Relaxed structures: Pm-3m Sr3BiN(110) on Pnma Sr3GeO(100)

2 cells of Sr3BiN(110) on 1 of Sr3GeO(100), with [1-10] along [001]; the film is strained by −3.2% and −3.4% in the plane and +1.8% along its normal. The learned potential PET-MAD placed the film on the substrate, for up to three pairs of terminations. DFT then relaxed up to 6 Å on each side of the interface, with the rest of the substrate held and the rest of the film rigid, and the same atoms of each slab alone.

The interface (12 Bi, 14 Ge, 12 N, 14 O and 78 Sr atoms), relaxed in r2SCAN+rVV10:
130
Lattice="7.1282 0 0 0 10.0686 0 0 0 60.48" pbc="T T F"
Sr 1.278 4.978 7.049
Sr 1.279 0.061 7.051
Sr 3.939 2.519 8.126
O 3.374 0.057 8.347
O 3.373 4.974 8.343
Sr 3.493 7.553 8.379
Ge 0.22 7.553 8.469
Ge 0.11 2.516 8.576
Sr 5.58 5.208 9.8
Sr 5.577 9.895 9.801
Sr 2.047 0.258 10.413
Sr 2.046 4.777 10.411
Ge 3.642 7.553 11.763
O 7.118 0.014 11.901
Sr 6.74 2.518 11.892
O 7.119 5.019 11.9
Sr 0.336 7.552 11.874
Ge 3.582 2.519 12.075
Sr 5.174 5.329 13.497
Sr 5.174 9.774 13.497
Sr 1.61 0.295 13.839
Sr 1.61 4.74 13.839
Ge 7.101 7.551 15.33
O 3.564 0 15.447
Sr 3.969 2.517 15.402
O 3.564 5.034 15.447
Sr 3.159 7.551 15.492
Ge 0.027 2.517 15.564
Sr 5.518 5.329 17.055
Sr 5.518 9.774 17.055
Sr 1.954 0.295 17.397
Sr 1.954 4.74 17.397
Ge 3.591 7.551 18.888
O 0 0 19.005
Sr 6.723 2.517 18.96
O 0 5.034 19.005
Ge 3.537 2.517 19.123
Sr 0.405 7.551 19.05
Sr 5.174 5.329 20.614
Sr 5.174 9.774 20.614
Sr 1.61 0.295 20.956
Sr 1.61 4.74 20.956
Ge 7.101 7.551 22.447
Sr 3.969 2.517 22.519
O 3.564 0 22.564
O 3.564 5.034 22.564
Sr 3.159 7.551 22.609
Ge 0.027 2.517 22.681
Sr 5.518 5.329 24.172
Sr 5.518 9.774 24.172
Sr 1.954 0.295 24.514
Sr 1.954 4.74 24.514
Ge 3.592 7.549 26.039
Sr 6.73 2.517 26.075
O 0.004 5.036 26.102
O 0.003 10.065 26.102
Ge 3.541 2.516 26.21
Sr 0.373 7.551 26.156
Sr 5.22 5.28 27.769
Sr 5.216 9.821 27.766
Sr 1.621 0.277 28.025
Sr 1.626 4.754 28.022
Sr 3.846 2.515 29.599
O 3.536 5.036 29.634
Sr 3.269 7.549 29.582
Ge 7.111 7.55 29.615
O 3.535 10.062 29.634
Ge 7.091 2.516 29.7
Sr 5.459 5.161 31.382
Sr 5.46 9.937 31.38
Sr 1.763 0.105 31.527
Sr 1.762 4.924 31.525
Sr 7.009 2.515 33.218
Bi 3.552 2.515 33.302
N 7.122 5.034 33.284
Sr 0.059 7.549 33.251
Bi 3.56 7.549 33.278
N 7.122 10.063 33.283
Sr 5.316 5.052 35.142
Sr 5.315 10.045 35.141
Sr 1.742 0.029 35.191
Sr 1.743 5 35.19
Sr 3.568 2.514 37.031
Bi 7.105 2.514 37.026
N 3.545 5.032 37.014
Sr 3.54 7.548 37.024
Bi 7.109 7.549 37.02
N 3.545 10.065 37.014
Sr 1.766 5.032 38.889
Sr 5.33 5.032 38.889
Sr 1.766 10.066 38.889
Sr 5.33 10.066 38.889
Bi 3.548 2.514 40.763
Sr 7.112 2.514 40.763
N 7.112 5.032 40.763
Bi 3.548 7.549 40.763
Sr 7.112 7.549 40.763
N 7.112 10.066 40.763
Sr 1.766 5.032 42.636
Sr 5.33 5.032 42.636
Sr 1.766 10.066 42.636
Sr 5.33 10.066 42.636
Sr 3.548 2.514 44.51
Bi 7.112 2.514 44.51
N 3.548 5.032 44.51
Sr 3.548 7.549 44.51
Bi 7.112 7.549 44.51
N 3.548 10.066 44.51
Sr 1.766 5.032 46.384
Sr 5.33 5.032 46.384
Sr 1.766 10.066 46.384
Sr 5.33 10.066 46.384
Bi 3.548 2.514 48.258
Sr 7.112 2.514 48.258
N 7.112 5.032 48.258
Bi 3.548 7.549 48.258
Sr 7.112 7.549 48.258
N 7.112 10.066 48.258
Sr 5.214 5.032 50.011
Sr 5.214 10.066 50.011
Sr 1.709 5.032 50.248
Sr 1.709 10.067 50.248
Bi 7.027 2.517 51.816
Bi 7.027 7.551 51.816
N 3.77 5.03 52.078
N 3.77 10.065 52.078
Sr 3.276 2.516 52.27
Sr 3.276 7.551 52.27
Sr 5.667 0.001 53.44
Sr 5.667 5.035 53.44

The strained slab of Pm-3m Sr3BiN(110) alone (12 Bi, 12 N and 36 Sr atoms), relaxed in r2SCAN+rVV10:
60
Lattice="7.1282 0 0 0 10.0686 0 0 0 35.84" pbc="T T F"
Sr 2.13 5.029 7.112
Sr 2.13 10.063 7.112
Sr 6.882 2.512 8.395
Sr 6.881 7.546 8.396
N 0.241 5.029 8.508
N 0.241 10.064 8.508
Bi 3.454 2.512 8.724
Bi 3.453 7.546 8.724
Sr 5.251 5.029 10.322
Sr 5.251 10.064 10.322
Sr 1.653 5.029 10.559
Sr 1.653 10.063 10.559
Sr 3.556 2.512 12.307
Bi 7.064 2.512 12.302
N 3.566 5.029 12.288
Sr 3.556 7.546 12.306
Bi 7.064 7.546 12.302
N 3.566 10.063 12.288
Sr 1.766 5.029 14.162
Sr 5.33 5.029 14.162
Sr 1.766 10.063 14.162
Sr 5.33 10.063 14.162
Bi 3.548 2.511 16.036
Sr 7.112 2.511 16.036
N 7.112 5.029 16.036
Bi 3.548 7.546 16.036
Sr 7.112 7.546 16.036
N 7.112 10.063 16.036
Sr 1.766 5.029 17.91
Sr 5.33 5.029 17.91
Sr 1.766 10.063 17.91
Sr 5.33 10.063 17.91
Sr 3.548 2.511 19.784
Bi 7.112 2.511 19.784
N 3.548 5.029 19.784
Sr 3.548 7.546 19.784
Bi 7.112 7.546 19.784
N 3.548 10.063 19.784
Sr 1.766 5.029 21.658
Sr 5.33 5.029 21.658
Sr 1.766 10.063 21.658
Sr 5.33 10.063 21.658
Bi 3.548 2.511 23.532
Sr 7.112 2.511 23.532
N 7.112 5.029 23.532
Bi 3.548 7.546 23.532
Sr 7.112 7.546 23.532
N 7.112 10.063 23.532
Sr 5.214 5.029 25.285
Sr 5.214 10.063 25.285
Sr 1.709 5.029 25.521
Sr 1.709 10.064 25.521
Bi 7.027 2.514 27.089
Bi 7.027 7.548 27.089
N 3.77 5.027 27.351
N 3.77 10.062 27.351
Sr 3.276 2.513 27.544
Sr 3.276 7.548 27.544
Sr 5.667 5.032 28.714
Sr 5.667 10.066 28.714

The interface (12 Bi, 14 Ge, 12 N, 14 O and 78 Sr atoms), relaxed in r2SCAN+rVV10:
130
Lattice="7.1282 0 0 0 10.0686 0 0 0 60.48" pbc="T T F"
Sr 6.179 5.039 7.019
Sr 1.11 0.029 7.076
Sr 3.781 2.507 8.236
Sr 3.358 7.479 8.214
O 4.014 5.009 8.252
O 3.233 10.053 8.325
Ge 0.103 7.492 8.54
Ge 0.01 2.479 8.569
Sr 5.468 9.826 9.835
Sr 1.79 4.812 10.082
Sr 5.325 5.294 10.249
Sr 1.973 0.207 10.412
Ge 3.589 7.576 11.82
Sr 6.764 2.494 11.886
O 0.009 5.019 11.949
O 7.096 10.065 11.941
Ge 3.527 2.583 12.007
Sr 0.384 7.553 11.952
Sr 5.174 5.329 13.529
Sr 5.174 9.774 13.529
Sr 1.61 0.295 13.871
Sr 1.61 4.74 13.871
Sr 3.969 2.517 15.434
Ge 7.101 7.551 15.362
O 3.564 0 15.479
O 3.564 5.034 15.479
Sr 3.159 7.551 15.524
Ge 0.027 2.517 15.596
Sr 5.518 5.329 17.087
Sr 5.518 9.774 17.087
Sr 1.954 0.295 17.429
Sr 1.954 4.74 17.429
Ge 3.591 7.551 18.92
O 0 0 19.037
Sr 6.723 2.517 18.992
O 0 5.034 19.037
Sr 0.405 7.551 19.082
Ge 3.537 2.517 19.154
Sr 5.174 5.329 20.645
Sr 5.174 9.774 20.645
Sr 1.61 0.295 20.987
Sr 1.61 4.74 20.987
Ge 7.101 7.551 22.478
O 3.564 0 22.595
Sr 3.969 2.517 22.55
O 3.564 5.034 22.595
Sr 3.159 7.551 22.64
Ge 0.027 2.517 22.713
Sr 5.518 5.329 24.204
Sr 5.518 9.774 24.204
Sr 1.954 0.295 24.546
Sr 1.954 4.74 24.546
Sr 6.73 2.517 26.105
O 0.002 5.037 26.133
Ge 3.591 7.553 26.071
O 0.002 10.067 26.133
Ge 3.541 2.518 26.241
Sr 0.37 7.551 26.189
Sr 5.213 5.277 27.796
Sr 5.218 9.825 27.8
Sr 1.624 0.279 28.053
Sr 1.618 4.756 28.057
Sr 3.841 2.517 29.632
Sr 3.269 7.551 29.61
Ge 7.109 7.551 29.644
Ge 7.087 2.516 29.729
O 3.532 5.039 29.664
O 3.533 10.064 29.665
Sr 5.457 5.164 31.41
Sr 5.453 9.939 31.413
Sr 1.757 0.103 31.555
Sr 1.76 4.931 31.557
Sr 7.006 2.517 33.246
Bi 3.547 2.516 33.33
N 7.118 5.036 33.313
Sr 0.053 7.551 33.286
Bi 3.556 7.551 33.308
N 7.117 10.066 33.313
Sr 1.738 0.032 35.22
Sr 1.738 5.001 35.221
Sr 5.31 5.052 35.171
Sr 5.311 10.05 35.172
N 3.541 -0.001 37.044
N 3.541 5.034 37.044
Bi 7.104 7.551 37.049
Sr 3.563 2.516 37.063
Bi 7.101 2.517 37.056
Sr 3.535 7.551 37.053
Sr 1.762 -0.001 38.919
Sr 5.326 -0.001 38.919
Sr 1.762 5.034 38.919
Sr 5.326 5.034 38.919
N 7.108 -0.001 40.793
Bi 3.544 2.516 40.793
Sr 7.108 2.516 40.793
N 7.108 5.034 40.793
Bi 3.544 7.551 40.793
Sr 7.108 7.551 40.793
Sr 1.762 -0.001 42.666
Sr 5.326 -0.001 42.666
Sr 1.762 5.034 42.666
Sr 5.326 5.034 42.666
N 3.544 -0.001 44.54
Sr 3.544 2.516 44.54
Bi 7.108 2.516 44.54
N 3.544 5.034 44.54
Sr 3.544 7.551 44.54
Bi 7.108 7.551 44.54
Sr 1.762 -0.001 46.414
Sr 5.326 -0.001 46.414
Sr 1.762 5.034 46.414
Sr 5.326 5.034 46.414
N 7.108 -0.001 48.288
Bi 3.544 2.516 48.288
Sr 7.108 2.516 48.288
N 7.108 5.034 48.288
Bi 3.544 7.551 48.288
Sr 7.108 7.551 48.288
Sr 5.209 -0.001 50.041
Sr 5.209 5.034 50.041
Sr 1.705 0 50.278
Sr 1.705 5.034 50.278
Bi 7.022 2.519 51.846
Bi 7.022 7.553 51.846
N 3.766 5.032 52.108
N 3.766 10.066 52.108
Sr 3.272 2.518 52.3
Sr 3.272 7.553 52.3
Sr 5.663 0.002 53.47
Sr 5.663 5.037 53.47
